Relaxed surfaces of CdSiAsP (Cc)

Miller indices refer to the conventional cell with roughly a = 8.2 Å, b = 8.2 Å, c = 6.7 Å, beta = 127.5°. A slab's termination, or an adsorbate's site, needn't be the most stable one. Unless it was free, the lattice is the bulk crystal's, which may come from another functional.

A (010) slab (6 As, 6 Cd, 6 P and 6 Si atoms), relaxed in r2SCAN:
24
Lattice="6.6943 0 0 -1.7432 6.5576 0 0 0 24.9623" pbc="T T F"
As 5.8 0.952 6.801
P 1.327 3.827 7.458
Cd 1.856 6.378 7.68
Si -0.7 2.936 7.847
P 4.598 4.062 9.157
Cd 6.549 0.103 9.281
Si 2.442 3.348 9.345
As 2.316 1.012 9.642
As 1.482 4.298 11.304
Cd 5.73 3.309 11.388
Si 3.307 0.091 11.564
P 5.476 0.738 11.57
Si 6.654 0.091 13.398
P 2.129 0.738 13.393
Cd 2.383 3.309 13.574
As 4.829 4.298 13.659
As 5.663 1.012 15.32
Si 5.789 3.348 15.617
Cd 3.202 0.103 15.682
P 1.251 4.062 15.805
Si 2.647 2.936 17.116
Cd -1.491 6.378 17.283
P 4.674 3.827 17.505
As 2.453 0.952 18.161

A (010) slab (6 As, 6 Cd, 6 P and 6 Si atoms), relaxed in r2SCAN:
24
Lattice="6.6943 0 0 -1.7432 6.5576 0 0 0 25.0426" pbc="T T F"
P 2.187 0.705 6.89
As 5.055 4.216 7.391
Cd 2.638 3.05 7.78
Si -1.322 6.52 7.832
Cd 1.406 6.515 9.208
As 5.61 0.973 9.272
Si 5.76 3.34 9.462
P 1.223 4 9.692
P 4.57 3.994 11.291
Si 2.408 3.346 11.505
As 2.333 0.983 11.579
Cd 4.822 6.533 11.58
Si 3.279 0.067 13.538
Cd 5.693 3.254 13.462
As 1.461 4.262 13.464
P 5.442 0.716 13.751
P 2.095 0.721 15.35
Si 6.631 0.061 15.581
Cd 2.277 3.236 15.835
As 4.738 4.252 15.771
Si -0.45 3.241 17.211
Cd 1.767 6.329 17.263
As 5.927 0.937 17.652
P 1.316 3.984 18.152

A (20-1) slab (6 As, 6 Cd, 6 P and 6 Si atoms), relaxed in r2SCAN with the first 8 atoms held:
24
Lattice="6.7387 0 0 -1.7342 6.5117 0 0 0 25.0049" pbc="T T F"
P -1.159 5.025 11.298
Cd 5.311 2.477 11.407
Si 1.007 5.647 11.513
As 2.863 1.484 11.653
P 1.946 4.728 13.352
Cd 4.339 5.643 13.461
Si 1.902 2.475 13.567
As -0.336 1.752 13.707
P 3.05 1.786 6.91
As 5.143 4.758 7.38
Cd 0.799 5.937 7.669
Si 4.836 2.459 7.867
P 6.293 1.457 9.21
Cd 1.992 2.352 9.254
Si 4.458 5.697 9.435
As 2.227 4.96 9.636
P 3.029 1.792 15.389
Si 5.187 2.431 15.638
Cd 1.158 5.741 15.635
As 5.384 4.79 15.777
Si 3.876 5.864 17.174
Cd 1.54 2.7 17.273
P 5.944 1.539 17.549
As 2 5.133 18.167

A (221) slab (12 As, 12 Cd, 12 P and 12 Si atoms), relaxed in r2SCAN with the first 16 atoms held:
48
Lattice="5.8087 0 0 0.0999 15.7064 0 0 0 24.5948" pbc="T T F"
P 2.179 0.167 11.142
Cd 3.659 2.259 11.253
As 1.981 4.305 11.325
Cd 3.779 6.255 11.318
P 2.534 12.153 11.333
Si 3.677 14.107 11.317
Si 3.711 10.223 11.356
As 2.23 8.395 11.477
P 5.132 10.149 13.117
Cd 0.803 12.24 13.229
Cd 0.823 0.531 13.294
Si 0.755 4.499 13.332
P 5.387 6.428 13.308
Si 0.722 8.382 13.292
As 4.934 14.287 13.301
As 5.083 2.671 13.453
P 2.153 11.516 6.952
As 1.673 0.13 7.119
P 2.489 7.932 7.199
As 2.058 4.297 7.386
Cd 3.23 13.747 7.67
Cd 3.367 1.979 7.791
Si 3.241 9.929 7.841
Si 3.363 6.086 8.027
P 5.203 5.935 9.184
Cd 0.826 8.03 9.229
Si 0.82 0.248 9.273
P 5.377 2.165 9.336
Si 0.725 4.084 9.333
Cd 0.981 12.036 9.253
As 4.968 10.057 9.381
As 5.182 14.133 9.454
P 2.178 4.423 15.128
P 2.415 0.72 15.305
Cd 3.747 6.457 15.349
As 1.997 8.523 15.255
Cd 3.783 10.457 15.307
Si 3.71 14.533 15.31
Si 3.635 2.657 15.376
As 2.308 12.616 15.415
Si 0.382 12.53 16.609
Cd 0.352 0.872 16.801
Si 0.283 8.707 16.809
Cd 0.294 4.772 16.876
P 5.008 14.303 17.129
P 5.305 10.685 17.441
As 4.535 2.772 17.51
As 4.95 7.024 17.734

A (110) slab (12 As, 12 Cd, 12 P and 12 Si atoms), relaxed in r2SCAN with the first 22 atoms held:
48
Lattice="6.6943 0 0 -1.7432 10.5095 0 0 0 29.7534" pbc="T T F"
Cd 3.305 0.82 11.579
Cd -0.914 6.075 11.579
As 5.748 1.523 12.314
As 1.529 6.778 12.314
Cd 2.433 4.364 12.945
Cd 4.909 9.619 12.945
As 4.877 4.926 13.793
As 0.658 10.181 13.793
Si 5.844 2.833 14.275
Si 1.625 8.088 14.275
P 1.308 3.117 14.882
P 3.784 8.371 14.882
Si 2.497 1.293 15.504
Si 4.973 6.548 15.504
P 4.656 1.822 15.916
P 0.437 7.077 15.916
Cd 1.562 4.912 16.704
Cd 4.037 10.166 16.704
As 1.529 0.36 17.439
As 4.005 5.615 17.439
Cd 4.909 3.201 18.069
Cd 0.69 8.456 18.069
As 4.765 7.542 7.409
Cd 0.091 5.977 8.151
As 0.069 0.881 8.484
Cd 4.096 1.072 8.465
As 2.851 6.144 8.517
Si 3.588 3.706 9.026
Si -1.13 9.141 9.14
P 1.161 9.467 9.567
P 5.698 4.23 9.753
Si 0.164 2.379 10.352
Si 2.477 7.739 10.367
P 2.276 3.055 10.804
P 4.575 8.25 10.919
As 3.139 8.983 18.721
As 0.761 3.824 18.912
Si 1.648 1.682 19.447
Si 3.965 6.945 19.416
P -0.581 7.216 20.01
P 3.835 1.844 20.19
Si 3.19 10.358 20.566
Si 0.603 5.425 20.73
P 0.31 0.758 21.124
P 2.709 6.422 21.291
Cd 5.898 3.288 21.498
Cd 0.05 9.212 21.52
As 2.518 8.66 22.256
